Relaxed structures: P42/mnm SnO2(100) on C2/c Nb2O5(001)

4 cells of SnO2(100) on 2 of Nb2O5(001), with [010] along [010]; the film is strained by +2.4% and −0.4% in the plane and −1.5% along its normal. The learned potential PET-MAD placed the film on the substrate, for up to three pairs of terminations. DFT then relaxed up to 6 Å on each side of the interface, with the rest of the substrate held and the rest of the film rigid, and the same atoms of each slab alone.

The interface (28 Nb, 134 O and 32 Sn atoms), relaxed in r2SCAN+rVV10:
194
Lattice="4.868 0 0 0 12.77 0 0 0 51.84" pbc="T T F"
O 4.671 0.32 6.712
O 2.237 6.705 6.712
O 2.279 1.423 7.659
O 4.713 7.808 7.659
O 0.837 4.542 7.866
O 3.271 10.927 7.866
Nb 3.737 0.073 8.107
Nb 1.303 6.458 8.107
Nb 1.222 2.748 8.456
Nb 3.656 9.133 8.456
O 4.513 1.913 9.013
O 2.079 8.298 9.013
O 2.74 5.799 9.417
O 0.306 12.184 9.417
O 2.129 3 9.956
O 4.563 9.386 9.956
O 2.753 0.402 10.365
O 0.319 6.787 10.365
O 4.367 3.965 10.948
O 1.933 10.35 10.948
Nb 3.684 2.138 11.043
Nb 3.683 5.736 10.977
Nb 1.25 8.523 11.043
Nb 1.25 12.121 10.977
O 0.351 1.166 11.673
O 2.785 7.551 11.673
O 2.153 5.054 12.181
O 4.587 11.439 12.181
O 2.71 2.166 12.541
O 0.276 8.551 12.541
O 4.516 6.043 13.051
O 2.082 12.428 13.051
Nb 1.175 1.456 13.707
O 0.486 3.24 13.703
Nb 1.175 5.024 13.699
Nb 3.609 7.841 13.707
O 2.92 9.625 13.703
Nb 3.609 11.409 13.699
O 4.516 0.438 14.356
O 2.082 6.823 14.356
O 2.71 4.315 14.866
O 0.276 10.7 14.866
O 2.158 1.446 15.218
O 4.592 7.831 15.218
O 0.352 5.323 15.728
O 2.786 11.708 15.728
Nb 3.693 0.736 16.384
O 4.382 2.52 16.38
Nb 3.693 4.304 16.377
Nb 1.259 7.121 16.384
O 1.948 8.905 16.38
Nb 1.259 10.689 16.377
O 2.786 6.103 17.033
O 0.352 12.488 17.033
O 2.158 3.595 17.543
O 4.592 9.98 17.543
O 2.71 0.726 17.895
O 0.276 7.111 17.895
O 4.516 4.603 18.405
O 2.082 10.988 18.405
Nb 1.175 0.016 19.061
O 0.486 1.8 19.058
Nb 1.175 3.584 19.054
Nb 3.609 6.401 19.061
O 2.92 8.185 19.058
Nb 3.609 9.969 19.054
O 2.082 5.382 19.71
O 4.516 11.768 19.71
O 2.699 2.878 20.195
O 0.308 9.208 20.225
O 4.578 6.418 20.585
O 2.168 12.752 20.569
O 0.318 3.892 21.089
O 2.839 10.251 21.087
O 4.402 1.085 21.732
Nb 3.656 2.841 21.72
Nb 1.217 5.708 21.733
Nb 1.279 9.303 21.734
Nb 3.755 12.051 21.743
O 1.944 7.444 21.78
O 0.415 11.063 22.176
O 2.782 4.748 22.385
O 2.082 2.179 22.8
O 4.827 8.546 23.105
O 0.243 5.657 23.305
O 2.959 12.03 23.403
O 4.362 3.066 23.742
O 2.38 9.597 23.774
Nb 1.124 2.378 24.343
Nb 3.492 5.134 24.382
Nb 3.872 8.86 24.598
O 1.929 4.02 24.747
O 0.221 10.552 24.708
O 1.212 0.486 24.751
O 3.285 6.99 24.856
Nb 1.787 11.4 24.896
O 4.068 4.516 25.951
O 3.05 10.426 26.097
O 0.24 8.658 26.379
O 0.867 2.348 26.553
O 0.929 11.915 26.824
O 1.239 5.731 26.995
Sn 4.654 10.38 27.533
Sn 0.255 4.071 27.583
Sn 0.172 0.832 27.69
Sn 0.123 7.165 27.74
O 3.979 2.44 28.449
O 3.85 12.074 28.446
O 3.95 5.607 28.55
O 3.936 8.783 28.602
O 1.479 10.373 29.014
O 1.573 0.865 29.095
O 1.583 3.97 29.12
O 1.534 7.287 29.17
Sn 2.436 11.983 29.948
Sn 2.572 2.432 30.012
Sn 2.497 5.634 29.973
Sn 2.472 8.85 30.034
O 3.447 0.804 30.887
O 3.45 4.039 30.92
O 3.425 7.23 30.934
O 3.422 10.45 30.899
O 1.005 2.429 31.401
O 0.995 5.629 31.392
O 0.985 8.839 31.432
O 0.977 12.013 31.384
Sn 0.068 0.843 32.329
Sn 0.068 4.035 32.329
Sn 0.068 7.228 32.329
Sn 0.068 10.421 32.329
O 4.031 2.444 33.278
O 4.031 5.637 33.278
O 4.031 8.829 33.278
O 4.031 12.022 33.278
O 1.594 0.848 33.724
O 1.594 4.041 33.724
O 1.594 7.233 33.724
O 1.594 10.426 33.724
Sn 2.503 2.44 34.671
Sn 2.503 5.632 34.671
Sn 2.503 8.825 34.671
Sn 2.503 12.017 34.671
O 3.409 0.839 35.619
O 3.409 4.031 35.619
O 3.409 7.224 35.619
O 3.409 10.416 35.619
O 0.977 2.435 36.066
O 0.977 5.627 36.066
O 0.977 8.82 36.066
O 0.977 12.012 36.066
Sn 0.068 0.843 37.012
Sn 0.068 4.035 37.012
Sn 0.068 7.228 37.012
Sn 0.068 10.421 37.012
O 4.031 2.444 37.962
O 4.031 5.637 37.962
O 4.031 8.829 37.962
O 4.031 12.022 37.962
O 1.594 0.848 38.407
O 1.594 4.041 38.407
O 1.594 7.233 38.407
O 1.594 10.426 38.407
Sn 2.503 2.44 39.354
Sn 2.503 5.632 39.354
Sn 2.503 8.825 39.354
Sn 2.503 12.017 39.354
O 3.416 0.844 40.289
O 3.416 4.036 40.289
O 3.416 7.229 40.289
O 3.416 10.421 40.289
O 0.989 2.439 40.762
O 0.989 5.631 40.762
O 0.989 8.824 40.762
O 0.989 12.017 40.762
Sn 0.064 0.843 41.691
Sn 0.064 4.035 41.691
Sn 0.064 7.228 41.691
Sn 0.064 10.42 41.691
O 3.979 2.44 42.6
O 3.979 5.632 42.6
O 3.979 8.825 42.6
O 3.979 12.017 42.6
O 1.46 0.843 43.18
O 1.46 4.036 43.18
O 1.46 7.228 43.18
O 1.46 10.421 43.18
Sn 2.558 2.44 44.057
Sn 2.558 5.632 44.057
Sn 2.558 8.825 44.057
Sn 2.558 12.017 44.057
O 3.138 0.843 45.102
O 3.138 4.036 45.102
O 3.138 7.228 45.102
O 3.138 10.421 45.102

The strained slab of P42/mnm SnO2(100) alone (64 O and 32 Sn atoms), relaxed in r2SCAN+rVV10:
96
Lattice="4.868 0 0 0 12.77 0 0 0 32" pbc="T T F"
O 0.715 2.45 6.751
O 0.715 5.643 6.751
O 0.715 8.835 6.751
O 0.715 12.028 6.751
Sn 0.13 0.854 7.794
Sn 0.13 4.046 7.794
Sn 0.13 7.239 7.794
Sn 0.13 10.431 7.794
O 3.892 2.45 8.666
O 3.892 5.642 8.666
O 3.892 8.835 8.666
O 3.892 12.027 8.666
O 1.544 0.854 9.248
O 1.544 4.047 9.248
O 1.544 7.239 9.248
O 1.544 10.432 9.248
Sn 2.5 2.45 10.158
Sn 2.5 5.643 10.158
Sn 2.5 8.835 10.158
Sn 2.5 12.028 10.158
O 3.426 0.854 11.087
O 3.426 4.047 11.086
O 3.426 7.239 11.087
O 3.426 10.432 11.087
O 0.986 2.45 11.557
O 0.986 5.642 11.557
O 0.986 8.835 11.557
O 0.986 12.027 11.557
Sn 0.069 0.853 12.491
Sn 0.069 4.045 12.491
Sn 0.069 7.238 12.491
Sn 0.069 10.43 12.491
O 4.033 2.454 13.44
O 4.033 5.646 13.44
O 4.033 8.839 13.44
O 4.033 12.031 13.44
O 1.596 0.858 13.886
O 1.596 4.05 13.886
O 1.596 7.243 13.886
O 1.596 10.435 13.886
Sn 2.504 2.449 14.832
Sn 2.504 5.642 14.832
Sn 2.504 8.834 14.832
Sn 2.504 12.027 14.832
O 3.41 0.848 15.78
O 3.41 4.041 15.78
O 3.41 7.233 15.78
O 3.41 10.426 15.78
O 0.978 2.444 16.227
O 0.978 5.637 16.227
O 0.978 8.829 16.227
O 0.978 12.022 16.227
Sn 0.069 0.853 17.174
Sn 0.069 4.045 17.174
Sn 0.069 7.238 17.174
Sn 0.069 10.43 17.174
O 4.033 2.454 18.123
O 4.033 5.646 18.123
O 4.033 8.839 18.123
O 4.033 12.031 18.123
O 1.596 0.858 18.569
O 1.596 4.05 18.569
O 1.596 7.243 18.569
O 1.596 10.435 18.569
Sn 2.504 2.449 19.515
Sn 2.504 5.642 19.515
Sn 2.504 8.834 19.515
Sn 2.504 12.027 19.515
O 3.417 0.853 20.451
O 3.417 4.046 20.451
O 3.417 7.238 20.451
O 3.417 10.431 20.451
O 0.991 2.449 20.924
O 0.991 5.641 20.924
O 0.991 8.834 20.924
O 0.991 12.026 20.924
Sn 0.066 0.852 21.852
Sn 0.066 4.045 21.852
Sn 0.066 7.237 21.852
Sn 0.066 10.43 21.852
O 3.981 2.449 22.762
O 3.981 5.642 22.762
O 3.981 8.834 22.762
O 3.981 12.027 22.762
O 1.462 0.853 23.342
O 1.462 4.045 23.342
O 1.462 7.238 23.342
O 1.462 10.43 23.342
Sn 2.56 2.449 24.218
Sn 2.56 5.642 24.218
Sn 2.56 8.834 24.218
Sn 2.56 12.027 24.218
O 3.14 0.853 25.263
O 3.14 4.045 25.263
O 3.14 7.238 25.263
O 3.14 10.43 25.263
